Relaxed surfaces of FeNi (I41/amd)

Miller indices refer to the conventional cell with roughly a = 3.5 Å, c = 7.1 Å. A slab's termination, or an adsorbate's site, needn't be the most stable one. Unless it was free, the lattice is the bulk crystal's, which may come from another functional.

A (112) slab (12 Fe and 12 Ni atoms, net moment 44.3 μB), relaxed in r2SCAN:
24
Lattice="4.4245 0 0 0 4.9604 0 0 0 24.4095" pbc="T T F"
Fe 2.198 1.301 7.063
Fe 4.41 4.899 7.063
Ni 4.42 2.441 7.152
Ni 2.208 3.76 7.152
Ni 3.034 0.011 9.133
Ni 0.822 1.229 9.133
Fe 3.02 2.473 9.124
Fe 0.807 3.728 9.124
Fe 3.855 1.241 11.177
Ni 1.642 2.48 11.181
Ni 3.854 3.72 11.181
Fe 1.643 4.96 11.177
Ni 0.256 0 13.228
Ni 2.468 1.24 13.228
Fe 0.255 2.479 13.232
Fe 2.467 3.721 13.232
Fe 1.09 1.248 15.286
Ni 3.288 2.491 15.276
Ni 1.075 3.709 15.276
Fe 3.302 4.953 15.286
Ni 4.114 1.279 17.258
Fe 1.912 2.419 17.347
Fe 4.124 3.781 17.347
Ni 1.902 4.921 17.258

A (001) slab (6 Fe and 6 Ni atoms, net moment 22.5 μB), relaxed in r2SCAN:
12
Lattice="3.5076 0 0 0 3.5076 0 0 0 23.3" pbc="T T F"
Fe 1.754 1.754 6.967
Ni 0 0 7.211
Fe 1.754 0 8.881
Ni 0 1.754 8.93
Fe 0 0 10.724
Ni 1.754 1.754 10.743
Ni 1.754 0 12.557
Fe 0 1.754 12.576
Ni 0 0 14.37
Fe 1.754 1.754 14.419
Ni 0 1.754 16.089
Fe 1.754 0 16.333

A (101) slab (8 Fe and 8 Ni atoms, net moment 29.8 μB), relaxed in r2SCAN:
16
Lattice="3.5076 0 0 -1.7538 4.0621 0 0 0 26.0043" pbc="T T F"
Fe 1.754 1.699 7.24
Ni 0 3.307 7.933
Ni 0 0.879 8.655
Fe 1.754 2.527 9.441
Fe 1.754 0.124 10.237
Ni 0 1.782 11.033
Ni 1.754 3.441 11.822
Fe 1.754 1.033 12.607
Fe 0 2.687 13.397
Ni 0 0.278 14.183
Ni 1.754 1.937 14.972
Fe 0 3.595 15.767
Fe 0 1.192 16.564
Ni 1.754 2.84 17.349
Ni 1.754 0.412 18.071
Fe 0 2.02 18.765

A (213) slab (16 Fe and 16 Ni atoms, net moment 59.3 μB), relaxed in r2SCAN:
32
Lattice="4.4245 0 0 1.3903 7.7189 0 0 0 24.3693" pbc="T T F"
Fe 2.234 1.27 7.259
Ni 4.423 2.421 7.565
Ni 2.186 3.638 7.845
Fe 4.378 4.78 8.025
Fe 2.167 6.05 8.341
Ni 4.391 7.142 8.685
Ni 0.788 0.635 9.085
Fe 3.003 1.83 9.416
Fe 0.806 3.051 9.73
Ni 3.044 4.252 10.057
Ni 5.255 5.431 10.347
Fe 3.033 6.625 10.665
Fe 3.839 0.096 11.024
Ni 1.628 1.293 11.382
Ni 3.845 2.493 11.714
Fe 1.637 3.683 12.028
Fe 3.863 4.889 12.341
Ni 1.655 6.079 12.655
Ni 3.872 7.28 12.988
Fe 0.271 0.758 13.345
Fe 2.467 1.947 13.705
Ni 4.669 3.141 14.023
Ni 2.456 4.32 14.312
Fe 4.694 5.522 14.639
Fe 2.497 6.743 14.954
Ni 3.321 0.219 15.284
Ni 1.109 1.431 15.684
Fe 3.333 2.523 16.028
Fe 1.122 3.793 16.345
Ni 3.314 4.935 16.525
Ni 5.501 6.152 16.804
Fe 3.266 7.303 17.11
